Relaxed structures from a DFT study of Ti(OiPr)4 adsorbed on TiN(111), with a full layer of NH in the places of the next N

They can include metastable forms and reference structures, such as a clean host or a free molecule. Learned potentials proposed many of the starting structures, and made any amorphous part.

A slab (C12H47N76O23Ti77), relaxed in rev-vdW-DF2 with the first 76 atoms held:
235
Lattice="13.0385 0 0 -6.5193 11.2917 0 0 0 34.0476" pbc="T T F"
O 1.715 0.198 5.007
O 6.863 0.792 5.007
O 12.009 1.387 5.007
O 4.118 1.981 5.007
O 9.264 2.576 5.007
O 1.373 3.169 5.007
O 6.519 3.764 5.007
O -1.373 4.358 5.007
O 3.774 4.953 5.007
O 8.921 5.547 5.007
O 1.029 6.142 5.007
O 6.177 6.735 5.007
O -1.715 7.329 5.007
O 3.431 7.924 5.007
O -4.46 8.518 5.007
O 0.686 9.113 5.007
O 5.833 9.707 5.007
O -2.059 10.301 5.007
O 3.088 10.895 5.007
Ti 3.431 0.397 5.958
Ti 8.578 0.99 5.958
Ti 0.686 1.585 5.958
Ti 5.833 2.179 5.958
Ti 10.979 2.773 5.958
Ti 3.088 3.368 5.958
Ti 8.234 3.962 5.958
Ti 0.344 4.556 5.958
Ti 5.49 5.15 5.958
Ti -2.401 5.745 5.958
Ti 2.745 6.339 5.958
Ti 7.892 6.934 5.958
Ti 0 7.527 5.958
Ti 5.147 8.122 5.958
Ti -2.745 8.716 5.958
Ti 2.401 9.311 5.958
Ti -5.49 9.905 5.958
Ti -0.344 10.5 5.958
Ti 4.804 11.094 5.958
N 0 0 7.18
N 5.147 0.595 7.18
N 10.293 1.189 7.18
N 2.401 1.782 7.18
N 7.549 2.377 7.18
N -0.344 2.971 7.18
N 4.804 3.566 7.18
N 9.951 4.16 7.18
N 2.059 4.755 7.18
N 7.205 5.348 7.18
N -0.686 5.943 7.18
N 4.46 6.537 7.18
N -3.431 7.132 7.18
N 1.715 7.726 7.18
N 6.863 8.321 7.18
N -1.029 8.915 7.18
N 4.118 9.508 7.18
N -3.774 10.103 7.18
N 1.373 10.697 7.18
Ti 1.715 0.198 8.401
Ti 6.863 0.792 8.401
Ti 12.009 1.387 8.401
Ti 4.118 1.981 8.401
Ti 9.264 2.576 8.401
Ti 1.373 3.169 8.401
Ti 6.519 3.764 8.401
Ti -1.373 4.358 8.401
Ti 3.774 4.953 8.401
Ti 8.921 5.547 8.401
Ti 1.029 6.142 8.401
Ti 6.177 6.735 8.401
Ti -1.715 7.329 8.401
Ti 3.431 7.924 8.401
Ti -4.46 8.518 8.401
Ti 0.686 9.113 8.401
Ti 5.833 9.707 8.401
Ti -2.059 10.301 8.401
Ti 3.088 10.895 8.401
N 3.432 0.396 9.622
N 8.579 0.991 9.623
N 0.687 1.585 9.623
N 5.834 2.179 9.623
N 10.98 2.773 9.623
N 3.088 3.368 9.623
N 8.234 3.962 9.623
N 0.344 4.556 9.623
N 5.49 5.151 9.624
N -2.402 5.745 9.623
N 2.745 6.339 9.623
N 7.891 6.933 9.623
N 0.001 7.529 9.623
N 5.148 8.121 9.623
N -2.744 8.717 9.623
N 2.402 9.311 9.623
N -5.489 9.905 9.623
N -0.343 10.5 9.623
N 4.805 11.094 9.622
Ti 0.002 0.002 10.847
Ti 5.148 0.595 10.849
Ti 2.405 1.781 10.847
Ti 7.55 2.377 10.847
Ti -0.34 2.97 10.846
Ti 4.805 3.565 10.845
Ti 9.95 4.159 10.846
Ti -0.682 5.944 10.845
Ti 4.462 6.537 10.849
Ti -3.432 7.133 10.847
Ti -1.027 8.917 10.844
Ti 4.119 9.509 10.844
Ti -3.772 10.104 10.849
Ti 1.373 10.698 10.846
Ti 10.294 1.188 10.85
Ti 2.061 4.755 10.85
Ti 7.207 5.35 10.851
Ti 1.718 7.726 10.851
Ti 6.864 8.32 10.851
N 1.716 0.2 12.067
N 6.863 0.791 12.068
N 12.011 1.388 12.067
N 4.118 1.981 12.066
N 9.264 2.574 12.067
N 1.371 3.17 12.066
N 6.52 3.763 12.066
N -1.371 4.357 12.062
N 3.776 4.954 12.067
N 8.919 5.549 12.068
N 1.03 6.142 12.071
N 6.179 6.735 12.071
N -1.714 7.331 12.06
N 3.432 7.923 12.066
N -4.46 8.516 12.07
N 0.684 9.113 12.066
N 5.833 9.707 12.063
N -2.057 10.301 12.067
N 3.088 10.895 12.064
Ti 3.433 0.398 13.298
Ti 8.577 0.991 13.3
Ti 0.687 1.587 13.304
Ti 5.832 2.179 13.295
Ti 10.98 2.773 13.3
Ti 3.092 3.365 13.29
Ti 8.241 3.959 13.298
Ti 0.341 4.564 13.303
Ti 5.489 5.151 13.299
Ti -2.405 5.74 13.287
Ti 2.742 6.34 13.306
Ti 7.895 6.934 13.32
Ti -0.001 7.526 13.302
Ti 5.144 8.121 13.292
Ti -2.744 8.717 13.294
Ti 2.406 9.317 13.29
Ti -5.484 9.908 13.293
Ti -0.343 10.496 13.303
Ti 4.81 11.09 13.292
N 5.147 0.594 14.382
N 10.295 1.185 14.372
N 2.403 1.785 14.383
N 7.549 2.378 14.383
N -0.343 2.974 14.383
N 4.805 3.566 14.382
N 9.954 4.16 14.373
N 2.061 4.751 14.378
N 7.205 5.344 14.384
N -0.692 5.942 14.369
N 4.459 6.537 14.385
N -3.423 7.13 14.381
N 1.717 7.73 14.38
N 6.86 8.325 14.377
N -1.03 8.91 14.386
N 4.12 9.509 14.382
N -3.773 10.104 14.379
N 1.376 10.697 14.384
N -6.519 11.289 14.383
H 5.149 0.589 15.406
H 10.313 1.137 15.392
H 2.413 1.781 15.407
H 7.517 2.38 15.407
H -0.35 3.027 15.406
H 4.803 3.557 15.406
H 9.974 4.154 15.399
H 2.1 4.696 15.399
H 7.203 5.281 15.406
H -0.783 5.96 15.391
H 4.463 6.537 15.409
H -3.32 7.136 15.4
H 1.729 7.788 15.401
H 6.812 8.398 15.395
H -1.042 8.88 15.41
H 4.114 9.509 15.406
H -3.754 10.101 15.402
H 1.371 10.691 15.408
H -6.507 11.282 15.407
H 7.908 7.052 16.497
H 1.037 6.118 16.587
H 9.246 2.217 16.896
H 11.718 1.891 17.007
H 0.702 3.817 17.458
O -0.793 6.035 17.465
H -4.54 9.249 17.507
O 10.11 3.931 17.566
C 0.622 5.98 17.604
C 8.066 7.127 17.59
C 9.805 2.562 17.789
O -3.606 6.811 17.833
H 6.777 8.864 17.787
C 11.097 1.759 17.905
H 7.358 5.106 17.936
H 10.877 0.685 18.016
C 7.811 8.565 18.026
C 1.057 4.615 18.128
H 6.092 6.357 18.057
H 0.746 8.09 18.079
H 2.155 4.552 18.185
Ti -2.379 5.534 18.213
C 7.146 6.129 18.283
C 1.093 7.129 18.488
H 2.192 7.15 18.543
H 11.672 2.091 18.785
H 7.993 2.99 18.909
C 8.919 2.409 19.021
H 0.644 4.439 19.134
H 7.962 8.674 19.111
H 8.647 1.353 19.17
H 7.284 6.164 19.376
H 0.693 7.018 19.508
H 9.451 2.764 19.917
O -2.181 5.351 19.991
H -3.739 7.318 20.88
H -2.043 7.752 21.21
C -2.458 5.632 21.352
C -2.87 7.091 21.512
H 9.735 4.983 21.657
H -0.382 5.909 21.901
H -0.954 4.224 22.033
C -1.235 5.275 22.189
H -3.13 7.308 22.558
H -1.439 5.428 23.259

A slab (C12H47N76O23Ti77), relaxed in vdW-DF2 with the first 76 atoms held:
235
Lattice="13.3432 0 0 -6.6716 11.5556 0 0 0 34.8432" pbc="T T F"
O 1.756 0.203 5.124
O 7.023 0.811 5.124
O 12.289 1.419 5.124
O 4.214 2.027 5.124
O 9.48 2.636 5.124
O 1.405 3.243 5.124
O 6.671 3.852 5.124
O -1.405 4.46 5.124
O 3.862 5.069 5.124
O 9.13 5.676 5.124
O 1.054 6.285 5.124
O 6.321 6.893 5.124
O -1.756 7.5 5.124
O 3.511 8.109 5.124
O -4.564 8.717 5.124
O 0.702 9.326 5.124
O 5.97 9.933 5.124
O -2.107 10.542 5.124
O 3.16 11.15 5.124
Ti 3.511 0.406 6.098
Ti 8.778 1.014 6.098
Ti 0.702 1.622 6.098
Ti 5.97 2.23 6.098
Ti 11.236 2.838 6.098
Ti 3.16 3.446 6.098
Ti 8.427 4.055 6.098
Ti 0.351 4.663 6.098
Ti 5.618 5.271 6.098
Ti -2.457 5.879 6.098
Ti 2.809 6.487 6.098
Ti 8.076 7.096 6.098
Ti 0 7.703 6.098
Ti 5.267 8.312 6.098
Ti -2.809 8.92 6.098
Ti 2.458 9.529 6.098
Ti -5.618 10.136 6.098
Ti -0.352 10.745 6.098
Ti 4.916 11.353 6.098
N 0 0 7.348
N 5.268 0.609 7.348
N 10.534 1.216 7.348
N 2.458 1.824 7.348
N 7.725 2.433 7.348
N -0.352 3.041 7.348
N 4.916 3.649 7.348
N 10.183 4.257 7.348
N 2.107 4.866 7.348
N 7.373 5.473 7.348
N -0.702 6.082 7.348
N 4.564 6.69 7.348
N -3.511 7.299 7.348
N 1.756 7.906 7.348
N 7.023 8.515 7.348
N -1.054 9.123 7.348
N 4.214 9.73 7.348
N -3.862 10.339 7.348
N 1.405 10.947 7.348
Ti 1.756 0.203 8.597
Ti 7.023 0.811 8.597
Ti 12.289 1.419 8.597
Ti 4.214 2.027 8.597
Ti 9.48 2.636 8.597
Ti 1.405 3.243 8.597
Ti 6.671 3.852 8.597
Ti -1.405 4.46 8.597
Ti 3.862 5.069 8.597
Ti 9.13 5.676 8.597
Ti 1.054 6.285 8.597
Ti 6.321 6.893 8.597
Ti -1.756 7.5 8.597
Ti 3.511 8.109 8.597
Ti -4.564 8.717 8.597
Ti 0.702 9.326 8.597
Ti 5.97 9.933 8.597
Ti -2.107 10.542 8.597
Ti 3.16 11.15 8.597
N 3.512 0.406 9.846
N 8.778 1.014 9.847
N 0.703 1.622 9.847
N 5.97 2.23 9.847
N 11.237 2.838 9.846
N 3.16 3.447 9.847
N 8.427 4.055 9.847
N 0.352 4.662 9.847
N 5.618 5.271 9.848
N -2.458 5.879 9.846
N 2.809 6.487 9.847
N 8.076 7.095 9.847
N 0.001 7.705 9.846
N 5.268 8.311 9.847
N -2.809 8.921 9.846
N 2.458 9.529 9.847
N -5.617 10.136 9.847
N -0.351 10.746 9.847
N 4.917 11.353 9.846
Ti 0.001 0.002 11.099
Ti 5.268 0.611 11.103
Ti 10.534 1.214 11.102
Ti 2.46 1.822 11.1
Ti 7.726 2.434 11.102
Ti -0.349 3.041 11.1
Ti 4.917 3.648 11.099
Ti 10.183 4.255 11.098
Ti 2.109 4.867 11.104
Ti 7.375 5.475 11.104
Ti -0.697 6.082 11.097
Ti 4.565 6.689 11.101
Ti -3.513 7.301 11.098
Ti 1.758 7.906 11.105
Ti 7.023 8.515 11.103
Ti -1.051 9.126 11.097
Ti 4.215 9.731 11.096
Ti -3.861 10.34 11.101
Ti 1.404 10.948 11.099
N 1.756 0.205 12.346
N 7.024 0.81 12.347
N 12.292 1.42 12.345
N 4.215 2.027 12.345
N 9.48 2.635 12.346
N 1.403 3.243 12.345
N 6.672 3.852 12.347
N -1.402 4.459 12.34
N 3.865 5.07 12.346
N 9.127 5.677 12.344
N 1.054 6.285 12.35
N 6.323 6.892 12.349
N -1.754 7.503 12.337
N 3.512 8.108 12.345
N -4.564 8.716 12.347
N 0.7 9.327 12.345
N 5.969 9.935 12.342
N -2.105 10.541 12.346
N 3.16 11.149 12.343
Ti 3.513 0.408 13.614
Ti 8.777 1.015 13.614
Ti 0.703 1.624 13.62
Ti 5.969 2.231 13.613
Ti 11.236 2.838 13.613
Ti 3.165 3.443 13.603
Ti 8.434 4.054 13.62
Ti 0.349 4.67 13.621
Ti 5.618 5.272 13.616
Ti -2.462 5.876 13.595
Ti 2.807 6.489 13.621
Ti 8.082 7.098 13.63
Ti 0 7.703 13.615
Ti 5.264 8.311 13.607
Ti -2.809 8.919 13.614
Ti 2.462 9.535 13.606
Ti -5.613 10.139 13.608
Ti -0.351 10.741 13.619
Ti 4.922 11.35 13.608
N 5.268 0.608 14.696
N 10.536 1.213 14.684
N 2.459 1.826 14.696
N 7.726 2.433 14.698
N -0.352 3.044 14.697
N 4.917 3.649 14.696
N 10.186 4.259 14.685
N 2.11 4.862 14.69
N 7.376 5.473 14.7
N -0.71 6.082 14.685
N 4.564 6.691 14.699
N -3.503 7.297 14.684
N 1.757 7.91 14.693
N 7.02 8.52 14.69
N -1.054 9.118 14.699
N 4.216 9.732 14.694
N -3.861 10.34 14.692
N 1.407 10.947 14.697
N -6.671 11.554 14.696
H 5.268 0.604 15.715
H 10.546 1.173 15.701
H 2.467 1.825 15.716
H 7.709 2.432 15.718
H -0.368 3.073 15.715
H 4.917 3.643 15.716
H 10.228 4.275 15.704
H 2.153 4.811 15.705
H 7.378 5.442 15.72
H -0.78 6.114 15.701
H 4.571 6.694 15.719
H -3.418 7.271 15.701
H 1.766 7.96 15.71
H 6.981 8.568 15.707
H -1.066 9.094 15.719
H 4.214 9.731 15.714
H -3.85 10.338 15.712
H 1.405 10.942 15.717
H -6.665 11.543 15.716
H 1.031 6.214 16.908
H 8.066 7.336 16.961
H 9.675 2.389 17.254
H 12.117 1.873 17.401
H 0.604 3.918 17.766
H -4.311 9.465 17.834
O -3.526 6.952 17.941
O 10.659 4.035 17.955
C 0.781 6.076 17.965
C 8.438 7.384 17.99
O -0.644 6.292 18.075
C 10.236 2.669 18.155
H 2.219 4.469 18.246
C 11.476 1.768 18.279
H 11.177 0.718 18.361
C 1.146 4.642 18.379
H 7.375 9.232 18.425
H 7.633 5.421 18.469
H 1.203 8.143 18.472
C -4.946 8.843 18.469
Ti -2.313 5.72 18.588
H 2.595 7.056 18.646
C 1.514 7.145 18.788
C 7.59 6.441 18.86
H 6.545 6.763 18.856
H 12.052 2.037 19.169
H 8.432 3.208 19.244
C 9.306 2.567 19.373
H 0.896 4.467 19.43
H 8.961 1.537 19.497
H -4.587 8.918 19.5
H 7.952 6.434 19.892
H 1.293 7.033 19.854
H 9.829 2.875 20.282
O -2.433 5.654 20.411
H -1.02 7.873 21.106
H -2.751 8.124 21.386
H 0.013 5.533 21.605
C -2.084 6.087 21.737
C -1.862 7.607 21.751
H -1.047 4.227 22.166
C -0.857 5.3 22.224
H -2.942 5.843 22.378
H -1.649 7.954 22.765
H -0.624 5.557 23.26
